Relaxed structures from a DFT study of randomly placed interstitial O atoms in CuAl2 (I4/mcm); 6.2 per 100 lattice sites

They can include metastable forms, forms that only their symmetry keeps from distorting, and reference structures, such as a clean host or a free molecule. Many lattices were held, and may come from another functional. Learned potentials proposed many of the starting structures, and made any amorphous part.

A periodic cell (140 Al, 70 Cu and 13 O atoms), relaxed in PBEsol with the lattice free:
223
Lattice="-12.2223 -6.0975 4.7521 -6.1229 12.2319 -4.7353 -3.0423 -9.1889 -11.8994" pbc="T T T"
Cu -9.18 2.984 -15.452
Al -8.228 -0.914 -14.246
Al -10.137 0.967 -14.212
Cu -9.162 -2.991 -13.089
Cu -12.274 -0.014 -13.094
Cu -9.159 3.077 -13.068
Al -4.086 -7.206 -11.873
Al -8.127 -5.036 -11.91
Al -17.381 -3.998 -11.924
Al -11.263 -3.966 -11.857
Al -5.218 -3.931 -11.919
Al -19.248 -2.128 -11.893
Al -13.127 -2.108 -11.887
Al -7.075 -2.031 -11.885
Al -16.291 -1.027 -11.898
Al -10.101 -0.918 -11.882
Al -8.18 0.996 -11.888
Al -14.173 1.099 -11.866
Al -11.224 2.101 -11.883
Al -14.142 -4.963 -11.813
Cu -9.157 -9.108 -10.714
Cu -18.363 -6.057 -10.69
O -15.235 -6.06 -10.705
Cu -12.112 -6.108 -10.716
Cu -6.188 -6.105 -10.72
Cu -15.267 -3.008 -10.703
Cu -9.139 -3.04 -10.71
O -15.242 0.046 -10.683
Cu -12.152 0.038 -10.71
Cu -6.086 0.022 -10.672
Cu -9.16 3.099 -10.675
Al -7.009 -10.094 -9.553
Al -14.204 -7.139 -9.559
Al -4.111 -5.048 -9.583
Al -10.199 -11.19 -9.527
Al -13.274 -10.255 -9.5
Al -5.155 -8.249 -9.52
Al -17.321 -8.107 -9.485
Al -11.092 -8.043 -9.463
Al -8.224 -7.047 -9.477
Al -10.119 -5.117 -9.502
Al -16.357 -4.996 -9.52
Al -7.22 -4.152 -9.464
Al -19.315 -4.013 -9.502
Al -13.114 -3.922 -9.47
Al -17.403 -2.109 -9.505
Al -11.229 -2.025 -9.525
Al -5.059 -1.992 -9.533
Al -20.295 -1.095 -9.521
Al -14.174 -1.045 -9.524
Al -8.24 -0.904 -9.534
Al -10.126 0.99 -9.538
Al -16.316 1.081 -9.49
Al -7.222 1.991 -9.46
Al -13.138 2.172 -9.466
Al -11.268 4.067 -9.501
Al -8.248 5.199 -9.532
Cu -6.076 -6.19 -8.352
Cu -12.185 -12.274 -8.317
Cu -9.087 -9.206 -8.339
Cu -15.36 -9.139 -8.331
O -12.22 -9.137 -8.342
Cu -18.315 -6.078 -8.313
Cu -12.236 -6.017 -8.344
O -6.121 -3.071 -8.326
Cu -15.295 -3.021 -8.327
Cu -9.237 -3.043 -8.328
Cu -18.34 0.009 -8.334
Cu -6.087 0.01 -8.303
Cu -12.248 0.05 -8.321
Cu -15.262 3.048 -8.326
Cu -9.273 3.076 -8.295
O -6.13 3.087 -8.31
Cu -6.111 6.18 -8.304
Al -3.998 -7.087 -7.162
Al -2.076 -5.19 -7.166
Al -14.296 -5.076 -7.155
Al -5.032 -4.158 -7.163
Al -7.222 -1.989 -7.171
Al -16.265 -0.968 -7.162
Al -14.377 0.917 -7.184
Al -7.226 4.181 -7.192
Al -14.236 -11.128 -7.098
Al -11.179 -10.147 -7.113
Al -7.047 -8.2 -7.14
Al -13.305 -8.044 -7.142
Al -16.207 -6.965 -7.142
Al -10.106 -7.005 -7.117
Al -8.222 -5.176 -7.104
Al -17.388 -3.974 -7.083
Al -11.26 -4.014 -7.127
Al -19.287 -2.094 -7.08
Al -13.194 -2.114 -7.114
Al -4.079 -1.078 -7.124
Al -10.175 -0.992 -7.118
Al -8.271 0.898 -7.105
Al -11.155 1.947 -7.086
Al -5.072 2.041 -7.142
Al -17.382 2.078 -7.099
Al -13.329 4.157 -7.1
Al -10.097 5.216 -7.134
Al -8.174 7.081 -7.123
Al -7.016 10.037 -7.146
O -15.271 -12.228 -5.953
Cu -12.198 -12.185 -5.965
Cu -15.292 -9.066 -5.962
Cu -9.157 -9.078 -5.968
Cu -12.227 -6.106 -5.959
Cu -6.095 -6.1 -5.965
Cu -9.155 -3.071 -5.953
Cu -3.076 -3.136 -5.971
O -3.027 -0.006 -5.986
Cu -15.357 3.05 -5.951
Cu -15.3 -3.046 -5.927
Cu -12.253 -0.088 -5.942
Cu -18.344 -0.013 -5.938
Cu -6.167 -0.032 -5.943
O -12.247 3.043 -5.946
Cu -9.1 3.033 -5.933
Cu -6.095 6.065 -5.916
Cu -12.223 6.191 -5.919
Cu -9.182 9.054 -5.934
Al -13.126 -10.043 -4.762
Al -11.228 -8.16 -4.775
Al -8.197 -7.034 -4.8
Al -10.151 -5.127 -4.766
Al -7.112 -4.066 -4.767
Al -13.156 -4.012 -4.785
Al -5.213 -2.183 -4.793
Al -11.229 -2.101 -4.758
Al -16.261 0.958 -4.762
Al -4.106 0.994 -4.767
Al -13.345 1.934 -4.8
Al -19.321 2.092 -4.76
Al -5.203 3.921 -4.761
Al -11.18 4.074 -4.791
Al -7.017 8.217 -4.775
Al -14.302 -7.033 -4.72
Al -16.185 -5.154 -4.745
Al -4.026 -5.158 -4.736
Al -17.234 -1.943 -4.708
Al -14.323 -0.979 -4.745
Al -8.208 -1.017 -4.721
Al -10.117 0.865 -4.708
Al -7.076 2.034 -4.73
Al -17.382 4.013 -4.75
Al -8.092 4.996 -4.727
Al -14.415 5.169 -4.712
Al -10.215 7.124 -4.74
Cu -15.2 -9.17 -3.593
Cu -12.218 -6.113 -3.57
Cu -6.105 -6.117 -3.562
Cu -9.163 -3.087 -3.564
Cu -3.067 -3.034 -3.585
Cu -12.253 0.004 -3.558
Cu -6.075 -0.043 -3.562
Cu -9.184 2.944 -3.558
Cu -15.261 3.025 -3.567
Cu -12.315 6.019 -3.557
Cu -9.141 9.233 -3.564
Cu -15.209 -3.062 -3.538
Cu -3.067 2.906 -3.54
O -9.165 6.077 -3.546
Cu -6.114 6.069 -3.548
Al -13.127 -8.246 -2.434
Al -10.124 -7.086 -2.396
Al -8.224 -5.156 -2.41
Al -11.228 -4.03 -2.38
Al -5.176 -3.999 -2.422
Al -13.141 -2.107 -2.384
Al -7.108 -2.121 -2.385
Al -4.099 -1.096 -2.378
Al -10.193 -1.023 -2.378
Al -8.277 0.862 -2.393
Al -1.979 0.997 -2.365
Al -5.091 1.974 -2.352
Al -17.33 2.081 -2.381
Al -11.316 2.075 -2.383
Al -13.206 3.974 -2.369
Al -10.279 5.023 -2.396
Al -4.111 5.028 -2.409
Al -16.282 5.072 -2.381
Al -8.101 7.223 -2.395
Al -14.136 -4.996 -2.342
Al -16.212 -0.909 -2.313
Al -14.329 0.95 -2.346
Al -7.229 4.115 -2.309
Al -14.417 7.001 -2.334
Al -11.247 8.147 -2.346
Cu -12.149 -6.123 -1.191
Cu -9.16 -3.06 -1.168
Cu -15.296 -2.977 -1.159
Cu -6.161 -0.106 -1.179
Cu -12.248 0.028 -1.161
Cu -15.245 3.034 -1.163
Cu -9.291 3.065 -1.183
O -6.15 3.056 -1.189
Cu -2.985 3.114 -1.177
Cu -12.218 6.128 -1.184
O -3.013 -0.072 -1.134
Al -14.184 -7.223 -0.067
Al -1.888 -1.161 -0.059
Al -7.252 1.937 -0.08
Al -10.162 -5.135 0.021
Al -13.113 -3.977 0.017
Al -11.258 -2.079 -0.017
Al -5.061 -2.027 0.029
Al -8.272 -0.936 -0.019
Al -10.111 0.946 -0.013
Al -4.058 1.008 0.045
Al -16.352 1.086 0.046
Al -13.234 2.05 0.012
Al -17.349 4.032 0.01
Al -7.277 -4.188 0.054
Al -14.164 -1.114 0.071
O -6.169 -3.059 1.138
Cu -12.275 -6.128 1.18
Cu -9.247 -3.033 1.218
O -15.271 -0.024 1.204
Cu -12.148 -0.022 1.217
Al -11.25 -4.059 2.396
Al -13.112 -2.145 2.445
Cu -12.133 -6.12 3.559

A periodic cell (140 Al, 70 Cu and 13 O atoms), relaxed in PBEsol with the lattice free:
223
Lattice="-3.0823 -3.0818 -11.9208 -3.0151 -15.2565 2.3295 -15.2608 3.0907 2.344" pbc="T T T"
Cu -6.223 -6.126 -10.729
Cu -9.168 -3.152 -10.728
Cu -3.089 -3.029 -10.701
Al -7.043 -16.232 -9.619
Al -8.165 -13.211 -9.604
Al -10.128 -11.284 -9.603
Al -7.111 -10.21 -9.59
Al -11.306 -8.302 -9.639
Al -5.224 -8.337 -9.55
Al -8.143 -7.222 -9.553
Al -7.144 -4.084 -9.585
Al -14.339 -0.927 -9.551
Al -4.067 -5.117 -9.546
Al -10.311 -5.002 -9.481
Al -13.167 -3.97 -9.504
Al -11.329 -2.088 -9.497
O -12.233 -15.259 -8.432
Cu -9.097 -15.298 -8.409
Cu -12.234 -12.154 -8.416
Cu -6.09 -12.231 -8.408
Cu -9.159 -9.269 -8.389
Cu -15.288 -9.136 -8.405
Cu -18.309 -6.185 -8.415
O -9.246 -6.161 -8.386
Cu -6.048 -6.196 -8.365
Cu -12.362 -6.11 -8.383
O -18.345 -3.067 -8.446
Cu -15.241 -3.066 -8.368
Cu -9.234 -2.974 -8.368
O -6.095 -3.003 -8.407
Cu -2.959 -3.114 -8.325
Al -11.158 -16.292 -7.281
Al -13.324 -14.152 -7.268
Al -8.233 -11.353 -7.272
Al -19.26 -8.237 -7.268
Al -10.362 -7.265 -7.279
Al -7.969 -17.162 -7.158
Al -7.045 -14.323 -7.233
Al -19.296 -14.241 -7.243
Al -16.253 -13.16 -7.249
Al -10.123 -13.157 -7.208
Al -20.385 -11.23 -7.21
Al -14.331 -11.237 -7.239
Al -5.042 -10.296 -7.184
Al -17.345 -10.128 -7.222
Al -11.279 -10.138 -7.224
Al -13.177 -8.231 -7.213
Al -4.087 -7.181 -7.211
Al -16.203 -7.049 -7.163
Al -8.221 -5.064 -7.211
Al -17.287 -4.097 -7.195
Al -5.118 -4.058 -7.194
Al -13.214 -2.035 -7.196
Al -7.217 -1.94 -7.208
Al -16.155 -0.89 -7.201
Al -10.164 -0.929 -7.175
Al -7.207 -8.135 -7.14
Al -14.331 -5.127 -7.144
Al -11.336 -3.948 -7.135
Cu -15.241 -15.219 -6.029
Cu -9.166 -15.187 -6.038
Cu -6.091 -12.325 -6.03
Cu -18.288 -12.198 -6.041
Cu -12.229 -12.218 -6.031
Cu -9.281 -9.151 -6.018
O -6.184 -9.235 -6.006
Cu -15.253 -9.138 -6.005
Cu -18.322 -6.103 -6.035
Cu -12.23 -6.1 -5.995
O -3.131 -6.093 -5.96
Cu -6.244 -6.009 -6.014
Cu -15.284 -3.03 -5.982
Cu -9.136 -3.027 -5.99
Cu -3.203 -2.969 -5.97
Cu -12.241 0.027 -5.955
Al -17.301 -14.256 -4.873
Al -20.363 -13.137 -4.864
Al -10.063 -11.343 -4.914
Al -7.259 -10.366 -4.905
Al -19.292 -10.173 -4.866
Al -17.402 -8.269 -4.864
Al -6.995 -16.11 -4.813
Al -11.244 -14.305 -4.838
Al -5.082 -14.272 -4.798
Al -14.307 -13.167 -4.799
Al -8.15 -13.214 -4.839
Al -16.225 -11.262 -4.842
Al -4 -11.307 -4.804
Al -13.255 -10.245 -4.832
Al -5.128 -8.212 -4.782
Al -14.187 -7.173 -4.82
Al -8.277 -6.997 -4.795
Al -16.286 -5.091 -4.818
Al -10.148 -5.082 -4.822
Al -4.139 -5.03 -4.788
Al -13.109 -3.956 -4.824
Al -17.294 -2.021 -4.841
Al -11.209 -2.047 -4.781
Al -8.226 -0.915 -4.774
Al -11.097 -8.037 -4.747
Al -7.207 -4.089 -4.737
Al -5.036 -1.91 -4.696
Al -14.169 -1.062 -4.737
Al -16.388 1.147 -4.73
Cu -9.015 -9.148 -3.662
Cu -6.079 -6.178 -3.655
Cu -18.346 -6.136 -3.658
Cu -9.149 -15.3 -3.644
Cu -12.202 -12.3 -3.646
Cu -18.267 -12.239 -3.638
Cu -6.09 -12.188 -3.637
Cu -15.278 -9.257 -3.622
O -12.117 -9.22 -3.643
Cu -3.014 -9.159 -3.628
O -15.235 -6.138 -3.639
Cu -12.131 -6.05 -3.606
Cu -2.971 -3.069 -3.605
Cu -15.229 -3.041 -3.612
Cu -9.204 -3.044 -3.593
O -6.108 -3.033 -3.567
Cu -12.153 -0.019 -3.577
O -15.28 0.052 -3.618
Al -13.105 -14.325 -2.476
Al -10.073 -13.167 -2.478
Al -10.991 -10.305 -2.527
Al -17.388 -10.073 -2.498
Al -16.362 -7.194 -2.512
Al -14.173 -5.038 -2.478
Al -17.289 -4.064 -2.464
Al -5.179 -16.126 -2.386
Al -7.08 -14.229 -2.436
Al -16.24 -13.2 -2.45
Al -4.051 -13.194 -2.414
Al -8.147 -11.236 -2.415
Al -14.112 -11.116 -2.376
Al -5.142 -10.134 -2.447
Al -13.149 -8.156 -2.433
Al -7.02 -8.195 -2.445
Al -4.018 -7.075 -2.412
Al -10.046 -7.03 -2.408
Al -8.204 -5.15 -2.387
Al -2.115 -5.16 -2.393
Al -5.042 -4.09 -2.385
Al -11.209 -4.006 -2.386
Al -13.106 -2.115 -2.365
Al -0.965 -2.078 -2.395
Al -7.19 -1.942 -2.406
Al -16.285 -1.021 -2.418
Al -10.088 -0.94 -2.428
Al -14.222 1.064 -2.386
Al -3.962 -0.893 -2.347
Cu -18.33 -12.111 -1.26
Cu -12.081 -12.148 -1.261
Cu -3.138 -9.163 -1.255
Cu -9.133 -9.143 -1.276
Cu -15.217 -8.999 -1.266
Cu -6.097 -6.08 -1.261
Cu -9.12 -15.169 -1.247
Cu -6.092 -12.194 -1.238
O -15.188 -12.141 -1.229
Cu -12.229 -6.081 -1.238
Cu -15.244 -3.066 -1.237
Cu -9.148 -3.039 -1.204
Cu -3.051 -3.022 -1.207
Cu -12.222 0.026 -1.208
Cu -6.096 0.014 -1.187
Al -11.191 -14.255 -0.095
Al -14.1 -13.269 -0.096
Al -4.019 -11.245 -0.061
Al -16.337 -11.08 -0.116
Al -7.036 -10.108 -0.091
Al -17.429 -8.231 -0.097
Al -11.162 -8.158 -0.082
Al -8.123 -7.106 -0.062
Al -10.031 -5.189 -0.079
Al -7.041 -4.021 -0.061
Al -5.176 -2.117 -0.064
Al -14.353 -0.856 -0.073
Al -5.068 -14.246 -0.028
Al -8.164 -13.146 -0.03
Al -10.047 -11.237 -0.03
Al -13.048 -10.035 -0.044
Al -5.134 -8.172 -0.05
Al -14.177 -7.137 0.002
Al -2.142 -7.045 0.004
Al -4.025 -5.144 -0.03
Al -16.352 -5 0.009
Al -1.126 -4.137 0.011
Al -13.203 -4.036 -0.026
Al -11.04 -1.866 0.022
Al -8.211 -0.92 -0.005
Al -2.122 -0.932 -0.004
Al -10.13 1 0.024
Cu -18.262 -12.198 1.112
Cu -12.159 -12.179 1.12
Cu -6.096 -12.197 1.147
Cu -15.229 -9.228 1.095
Cu -9.121 -9.173 1.122
Cu -3.019 -9.162 1.128
Cu -12.149 -6.135 1.13
Cu -6.086 -6.092 1.145
O -12.127 -2.98 1.149
Cu -15.295 -2.939 1.139
O -15.299 -6.113 1.165
Cu -9.026 -3.058 1.176
Cu -12.24 0.12 1.179
Al -16.405 -7.231 2.245
Al -6.995 -14.325 2.308
Al -16.167 -13.087 2.308
Al -14.261 -11.21 2.294
Al -8.036 -11.101 2.343
Al -17.352 -10.087 2.315
Al -11.25 -10.061 2.267
Al -13.129 -8.203 2.345
Al -10.132 -7.088 2.311
Al -11.089 -4.152 2.274
Al -13.233 -1.963 2.298
Al -10.233 -13.297 2.354
Al -14.231 -5.084 2.355
Al -14.175 1.154 2.379
Cu -18.288 -12.185 3.503
Cu -12.253 -12.163 3.506
Cu -15.247 -9.105 3.476

A periodic cell (140 Al, 70 Cu and 13 O atoms), relaxed in PBEsol with the lattice free:
223
Lattice="12.2345 -6.1363 0.0279 -3.0065 -9.1553 11.8814 -3.0701 -9.1721 -11.9091" pbc="T T T"
Cu 9.064 -15.304 -10.709
Al -1.185 -10.365 -9.609
Al 6.997 -14.44 -9.518
Al 4.041 -13.259 -9.513
Al 2.143 -11.353 -9.494
Cu -3.035 -9.263 -8.35
Cu 3.143 -15.291 -8.312
O 9.172 -12.296 -8.307
Cu 0.012 -12.157 -8.347
Cu 6.044 -12.245 -8.311
Cu 3.066 -9.181 -8.338
Al -1.095 -14.178 -7.181
Al 8.054 -13.392 -7.186
Al 7.1 -16.279 -7.119
Al 5.177 -14.358 -7.106
Al 2.152 -13.164 -7.087
Al -2.081 -11.285 -7.112
Al 4.031 -11.256 -7.09
Al 1.011 -10.169 -7.141
Al 7.016 -10.133 -7.09
Al -0.898 -8.293 -7.115
Cu 0.025 -12.264 -5.955
Cu -3.05 -9.175 -5.971
Cu -0.005 -6.142 -5.953
Cu 6.136 -18.357 -5.922
Cu 3.08 -15.28 -5.923
Cu 6.139 -12.279 -5.935
Cu 3.053 -9.189 -5.938
Al 8.288 -17.448 -4.782
Al -0.944 -16.223 -4.776
Al 0.958 -14.329 -4.782
Al 3.988 -13.154 -4.767
Al 2.098 -11.27 -4.776
Al 8.206 -11.293 -4.769
Al -0.936 -10.176 -4.779
Al 5.133 -10.16 -4.781
Al 0.958 -8.267 -4.776
Al -2.096 -7.071 -4.815
Al 7.25 -20.337 -4.718
Al 2.085 -17.352 -4.712
Al 5.01 -16.381 -4.699
Al 7.252 -14.207 -4.702
Al -2.041 -13.215 -4.723
Al 7.05 -8.241 -4.736
Al 4.042 -7.147 -4.747
Al -1.095 -4.175 -4.735
Cu 6.115 -18.366 -3.561
Cu -2.968 -15.291 -3.574
O 6.151 -15.303 -3.582
Cu 6.102 -12.188 -3.559
Cu -2.945 -9.171 -3.594
Cu 9.107 -9.204 -3.586
Cu 0.033 -6.209 -3.571
Cu 2.995 -15.264 -3.536
Cu 0.044 -12.22 -3.549
Cu 3.043 -9.192 -3.54
Al 5.016 -20.337 -2.453
Al -5.009 -16.337 -2.452
Al -2.046 -17.361 -2.399
Al 7.232 -16.42 -2.433
Al 0.941 -16.245 -2.37
Al -0.967 -14.341 -2.361
Al 5.085 -14.266 -2.426
Al 1.989 -13.317 -2.358
Al -3.983 -13.185 -2.379
Al 8.26 -13.173 -2.358
Al -2.123 -11.314 -2.442
Al 1.025 -10.215 -2.372
Al 7.108 -10.16 -2.376
Al 5.224 -8.253 -2.401
Al 11.121 -8.109 -2.409
Al 2.061 -7.137 -2.395
Al 8.186 -7.124 -2.396
Al 1.068 -4.09 -2.432
Al 2.076 -19.325 -2.344
Al 3.987 -17.449 -2.324
Al 10.095 -11.292 -2.337
Al 4.188 -11.141 -2.326
Al -1.134 -8.037 -2.341
Al 4.234 -4.963 -2.305
Cu 3.103 -21.405 -1.199
Cu 6.12 -18.365 -1.184
Cu 0.009 -18.329 -1.163
Cu 3.09 -15.394 -1.162
Cu -3.059 -15.301 -1.184
Cu 9.064 -15.285 -1.197
Cu -0.038 -12.318 -1.176
O 3.118 -12.278 -1.184
Cu 6.215 -12.26 -1.192
O -0.078 -9.171 -1.222
Cu 3.107 -9.164 -1.18
Cu 9.189 -9.176 -1.203
O 3.112 -6.061 -1.224
Cu 6.206 -6.122 -1.184
Cu -0.044 -6.026 -1.211
Cu 3.024 -2.957 -1.186
Al -2.157 -13.137 -0.06
Al -1.167 -10.276 -0.088
Al 0.872 -2.14 -0.083
Al 5.184 -22.379 -0.03
Al 1.002 -20.469 -0.034
Al 7.08 -20.455 0.011
Al -1.951 -19.454 0.041
Al 4.203 -19.474 0.022
Al 8.231 -17.368 0.006
Al -4.114 -17.299 -0.012
Al 2.074 -17.349 0.005
Al -1.037 -16.31 0.01
Al 5.259 -16.218 -0.026
Al 7.105 -14.307 0.029
Al 4.22 -13.32 -0.025
Al 2.094 -11.179 0.018
Al 8.21 -11.222 0.009
Al 5.249 -10.086 0.017
Al 7.148 -8.18 0.002
Al 1.003 -8.137 -0.023
Al 4.176 -7.17 -0.046
Al 10.108 -7.102 0.022
Al -2.147 -6.99 0.033
Al 8.207 -5.173 0.011
Al 1.991 -5.063 -0.032
Al -1.01 -4.021 -0.026
Al 5.23 -4.005 0.038
Al 1.12 -14.193 0.08
Cu 3.134 -21.506 1.197
O -3.091 -18.405 1.196
Cu 0.026 -18.379 1.196
O 3.137 -18.401 1.21
Cu 6.227 -18.342 1.204
Cu -3.128 -15.234 1.188
O 0 -15.21 1.199
Cu 3.17 -15.206 1.202
Cu 9.193 -15.246 1.194
Cu 6.137 -12.213 1.196
Cu 0.075 -12.066 1.177
Cu 9.19 -9.187 1.193
Cu 3.083 -9.095 1.191
Cu 0.051 -6.103 1.165
Cu 6.083 -6.144 1.208
Cu 3.061 -3.23 1.194
Al 1.997 -19.485 2.339
Al 4.152 -17.274 2.339
Al -1.097 -14.085 2.305
Al -3.924 -13.115 2.344
Al -0.951 -8.152 2.334
Al 5.1 -20.376 2.439
Al -2.018 -17.355 2.39
Al -5.014 -16.386 2.414
Al 7.271 -16.358 2.429
Al 1.044 -16.293 2.384
Al 5.1 -14.173 2.418
Al 2.187 -13.071 2.41
Al 8.286 -13.121 2.37
Al -2.031 -11.201 2.387
Al 4.077 -11.212 2.375
Al 10.18 -11.227 2.402
Al 7.157 -10.156 2.395
Al 0.971 -10.038 2.373
Al 5.249 -8.271 2.391
Al 11.218 -8.214 2.382
Al 1.996 -7.172 2.444
Al 8.187 -7.156 2.386
Al 0.892 -3.976 2.368
Al 4.191 -5.055 2.46
Cu -2.917 -15.311 3.544
Cu 6.125 -18.355 3.569
Cu 3.004 -15.262 3.555
O 6.157 -15.264 3.574
Cu 0.058 -12.23 3.558
Cu 6.13 -12.147 3.586
Cu 3.092 -9.228 3.574
Cu 9.203 -9.173 3.603
Cu -2.942 -9.14 3.555
Cu -0.038 -6.103 3.555
O 3.086 -6.106 3.619
Al 7.281 -20.346 4.704
Al 0.938 -14.351 4.709
Al 7.275 -14.183 4.71
Al -0.933 -10.135 4.73
Al 5.237 -10.057 4.743
Al 4.2 -7.185 4.744
Al -0.947 -4.009 4.729
Al 2.128 -17.398 4.768
Al 8.308 -17.423 4.792
Al 5.09 -16.354 4.76
Al -0.908 -16.28 4.772
Al -2.063 -13.204 4.78
Al 4.129 -13.249 4.796
Al 8.261 -11.257 4.77
Al 1.966 -11.108 4.794
Al 0.936 -8.224 4.795
Al 7.141 -8.189 4.766
Al -2.067 -7.047 4.751
Cu 6.187 -18.359 5.925
Cu 3.114 -15.34 5.92
Cu -0.051 -12.233 5.95
Cu 3.078 -9.06 5.946
Cu 0.024 -6.11 5.943
Cu 9.199 -15.289 5.964
O 3.083 -12.184 5.955
Cu 6.226 -12.225 5.952
Al 7.086 -16.236 7.089
Al -0.866 -14.4 7.09
Al 5.206 -14.367 7.146
Al 2.016 -13.338 7.051
Al 4.17 -11.083 7.096
Al 7.054 -10.084 7.126
Al -0.9 -8.212 7.097
Al 8.105 -13.325 7.203
Al -1.924 -11.119 7.163
Al 0.986 -10.085 7.194
Cu 3.084 -15.282 8.308
Cu 9.21 -15.294 8.336
O -3.014 -12.23 8.284
Cu 0.144 -12.244 8.315
Cu 6.035 -12.239 8.317
O 9.197 -12.236 8.328
Cu 3.085 -9.163 8.346
Al 7.052 -14.364 9.54
Al 4.06 -13.191 9.524
Al 2.175 -11.251 9.51
Al -0.877 -10.064 9.533
Cu 9.214 -15.283 10.7
